Relaxed surfaces of Fe2Mo3O12 (R-3)

Miller indices refer to the conventional cell with roughly a = 9.2 Å, c = 23.3 Å. A slab's termination, or an adsorbate's site, needn't be the most stable one. Unless it was free, the lattice is the bulk crystal's, which may come from another functional.

A (01-12) slab with OH added as an adsorbate (8 Fe, 1 H, 12 Mo and 49 O atoms, net moment 1 μB), relaxed in r2SCAN with the first 34 atoms held:
70
Lattice="9.1147 0 0 0 9.5646 0 0 0 27.951" pbc="T T F"
O 3.588 1.938 5.982
O 0.467 6.368 6.223
O 3.109 6.506 7.294
Mo 3.166 1.328 7.493
Mo 1.411 5.979 7.564
O 3.616 9.157 7.584
O 1.386 1.5 7.746
O 1.319 4.203 7.882
O 7.73 4.063 8.136
O 7.821 1.356 8.225
Fe 4.443 7.537 8.169
O 6.173 8.507 8.209
Fe 0.101 2.76 8.309
O 5.468 5.849 8.295
O 4.099 2.213 8.745
O 0.794 6.855 8.997
Mo 7.066 0.099 9.211
Mo 6.617 4.898 9.228
O 3.998 7.641 10.024
O 8.307 8.806 10.118
O 0.299 2.829 10.202
O 7.542 6.012 10.224
O 5.803 3.741 10.297
O 5.947 0.843 10.354
Fe 4.541 2.274 10.634
Fe 0.006 7.12 10.729
O 3.255 0.714 10.967
O 3.034 3.503 11.038
Mo 1.316 3.701 11.396
O 0.895 5.402 11.376
Mo 3.238 8.565 11.357
O 1.561 8.068 11.504
O 8.168 7.387 12.468
O 4.092 8.247 12.86
O 5.008 2.23 12.577
O 0.92 3.049 12.966
O 7.52 2.468 13.957
Mo 5.846 1.96 14.095
O 8.231 5.124 14.142
Mo 7.861 6.839 14.106
O 5.818 0.26 14.532
O 6.156 7.105 14.479
Fe 9.108 3.375 14.709
Fe 4.541 8.223 14.798
O 3.114 0.088 14.934
O 1.647 4.409 15.109
O 3.355 6.715 15.145
O 8.98 7.716 15.223
O 0.757 1.655 15.284
O 5.071 2.913 15.398
Mo 2.031 0.796 16.132
Mo 2.469 5.553 16.159
O 8.426 3.633 16.487
O 4.819 8.396 16.727
O 7.609 6.394 17.046
O 7.63 9.199 16.988
O 2.944 1.935 17.139
O 1.256 6.344 17.147
Fe 8.959 7.796 17.133
O 1.32 9.076 17.112
Fe 4.616 2.992 17.247
O 3.543 4.624 17.209
Mo 7.65 4.695 17.702
Mo 6.008 9.278 17.734
O 5.491 1.421 17.915
O 5.991 4.091 17.992
O 8.901 7.813 18.868
O 8.518 4.645 19.144
H 7.985 7.938 19.205
O 6.161 8.522 19.254

A (01-12) slab (8 Fe, 12 Mo and 48 O atoms), relaxed in r2SCAN with the first 34 atoms held:
68
Lattice="9.1147 0 0 0 9.5646 0 0 0 27.951" pbc="T T F"
O 3.588 1.938 5.982
O 0.467 6.368 6.223
O 3.109 6.506 7.294
Mo 3.166 1.328 7.493
Mo 1.411 5.979 7.564
O 3.616 9.157 7.584
O 1.386 1.5 7.746
O 1.319 4.203 7.882
O 7.73 4.063 8.136
O 7.821 1.356 8.225
Fe 4.443 7.537 8.169
O 6.173 8.507 8.209
Fe 0.101 2.76 8.309
O 5.468 5.849 8.295
O 4.099 2.213 8.745
O 0.794 6.855 8.997
Mo 7.066 0.099 9.211
Mo 6.617 4.898 9.228
O 3.998 7.641 10.024
O 8.307 8.806 10.118
O 0.299 2.829 10.202
O 7.542 6.012 10.224
O 5.803 3.741 10.297
O 5.947 0.843 10.354
Fe 4.541 2.274 10.634
Fe 0.006 7.12 10.729
O 3.255 0.714 10.967
O 3.034 3.503 11.038
Mo 1.316 3.701 11.396
O 0.895 5.402 11.376
Mo 3.238 8.565 11.357
O 1.561 8.068 11.504
O 8.168 7.387 12.468
O 4.092 8.247 12.86
O 5.024 2.202 12.59
O 0.951 3.062 12.982
O 7.557 2.381 13.944
Mo 5.879 1.885 14.092
O 8.224 5.049 14.077
Mo 7.805 6.75 14.054
O 6.087 6.948 14.416
O 5.861 0.171 14.483
Fe 9.11 3.329 14.72
Fe 4.576 8.174 14.815
O 3.166 0.037 15.093
O 1.576 4.433 15.229
O 3.316 6.704 15.152
O 8.825 7.623 15.245
O 0.808 1.64 15.331
O 5.123 2.81 15.428
Mo 2.05 0.784 16.238
Mo 2.501 5.549 16.222
O 8.321 3.592 16.452
O 5.016 8.238 16.704
Fe 9.017 7.691 17.138
O 2.945 1.943 17.236
O 3.649 4.6 17.158
O 1.296 9.094 17.228
Fe 4.675 2.912 17.281
O 1.386 6.386 17.313
O 7.797 6.248 17.561
O 7.728 8.951 17.698
O 5.498 1.293 17.873
Mo 7.705 4.472 17.883
Mo 5.948 9.122 17.957
O 6.009 3.944 18.156
O 8.65 4.088 19.226
O 5.531 8.508 19.468

A (01-12) slab (8 Fe, 12 Mo and 48 O atoms), relaxed in HSE06+D4 with the first 34 atoms held:
68
Lattice="9.1147 0 0 0 9.5646 0 0 0 27.951" pbc="T T F"
O 3.588 1.938 5.982
O 0.467 6.368 6.223
O 3.109 6.506 7.294
Mo 3.166 1.328 7.493
Mo 1.411 5.979 7.564
O 3.616 9.157 7.584
O 1.386 1.5 7.746
O 1.319 4.203 7.882
O 7.73 4.063 8.136
O 7.821 1.356 8.225
Fe 4.443 7.537 8.169
O 6.173 8.507 8.209
Fe 0.101 2.76 8.309
O 5.468 5.849 8.295
O 4.099 2.213 8.745
O 0.794 6.855 8.997
Mo 7.066 0.099 9.211
Mo 6.617 4.898 9.228
O 3.998 7.641 10.024
O 8.307 8.806 10.118
O 0.299 2.829 10.202
O 7.542 6.012 10.224
O 5.803 3.741 10.297
O 5.947 0.843 10.354
Fe 4.541 2.274 10.634
Fe 0.006 7.12 10.729
O 3.255 0.714 10.967
O 3.034 3.503 11.038
Mo 1.316 3.701 11.396
O 0.895 5.402 11.376
Mo 3.238 8.565 11.357
O 1.561 8.068 11.504
O 8.168 7.387 12.468
O 4.092 8.247 12.86
O 5.042 2.206 12.578
O 0.95 3.064 12.96
O 7.556 2.358 13.927
O 8.178 5.04 14.043
Mo 7.796 6.735 14.03
Mo 5.884 1.891 14.066
O 6.101 6.964 14.394
O 5.83 0.196 14.463
Fe 9.097 3.335 14.695
Fe 4.573 8.175 14.798
O 3.349 6.669 15.116
O 3.123 9.563 15.077
O 1.533 4.491 15.185
O 8.813 7.577 15.22
O 0.842 1.668 15.3
O 5.122 2.824 15.368
Mo 2.04 0.779 16.204
Mo 2.501 5.552 16.171
O 8.305 3.571 16.424
O 5.009 8.247 16.683
O 3.605 4.566 17.092
Fe 9.018 7.673 17.111
O 2.967 1.895 17.196
Fe 4.674 2.907 17.223
O 1.253 9.125 17.184
O 1.44 6.426 17.261
O 7.852 6.196 17.553
O 7.704 8.903 17.669
O 5.549 1.301 17.779
Mo 7.697 4.438 17.847
Mo 5.944 9.134 17.909
O 5.992 3.967 18.087
O 8.608 4.007 19.18
O 5.5 8.57 19.416

A (01-12) slab with OH added as an adsorbate (8 Fe, 1 H, 12 Mo and 49 O atoms, net moment 1 μB), relaxed in HSE06+D4 with the first 34 atoms held:
70
Lattice="9.1147 0 0 0 9.5646 0 0 0 27.951" pbc="T T F"
O 3.588 1.938 5.982
O 0.467 6.368 6.223
O 3.109 6.506 7.294
Mo 3.166 1.328 7.493
Mo 1.411 5.979 7.564
O 3.616 9.157 7.584
O 1.386 1.5 7.746
O 1.319 4.203 7.882
O 7.73 4.063 8.136
O 7.821 1.356 8.225
Fe 4.443 7.537 8.169
O 6.173 8.507 8.209
Fe 0.101 2.76 8.309
O 5.468 5.849 8.295
O 4.099 2.213 8.745
O 0.794 6.855 8.997
Mo 7.066 0.099 9.211
Mo 6.617 4.898 9.228
O 3.998 7.641 10.024
O 8.307 8.806 10.118
O 0.299 2.829 10.202
O 7.542 6.012 10.224
O 5.803 3.741 10.297
O 5.947 0.843 10.354
Fe 4.541 2.274 10.634
Fe 0.006 7.12 10.729
O 3.255 0.714 10.967
O 3.034 3.503 11.038
Mo 1.316 3.701 11.396
O 0.895 5.402 11.376
Mo 3.238 8.565 11.357
O 1.561 8.068 11.504
O 8.168 7.387 12.468
O 4.092 8.247 12.86
O 5.023 2.229 12.571
O 0.923 3.058 12.948
O 7.524 2.433 13.933
Mo 5.855 1.959 14.072
O 8.167 5.109 14.101
Mo 7.85 6.82 14.079
O 5.793 0.279 14.519
O 6.171 7.122 14.466
Fe 9.085 3.383 14.685
Fe 4.543 8.225 14.787
O 3.09 0.064 14.936
O 1.577 4.49 15.083
O 3.37 6.698 15.123
O 8.98 7.647 15.193
O 0.8 1.697 15.264
O 5.085 2.924 15.347
Mo 2.03 0.805 16.111
Mo 2.458 5.575 16.124
O 8.374 3.615 16.456
O 4.832 8.392 16.715
O 7.631 9.149 16.949
O 2.967 1.907 17.117
O 3.507 4.601 17.129
O 7.626 6.35 17.054
O 1.31 6.403 17.139
Fe 8.96 7.769 17.103
O 1.283 9.121 17.072
Fe 4.614 2.987 17.193
Mo 7.622 4.659 17.679
Mo 6.021 9.276 17.689
O 5.538 1.415 17.82
O 5.961 4.094 17.965
O 8.902 7.807 18.844
O 8.495 4.568 19.098
H 7.988 7.969 19.164
O 6.16 8.564 19.215
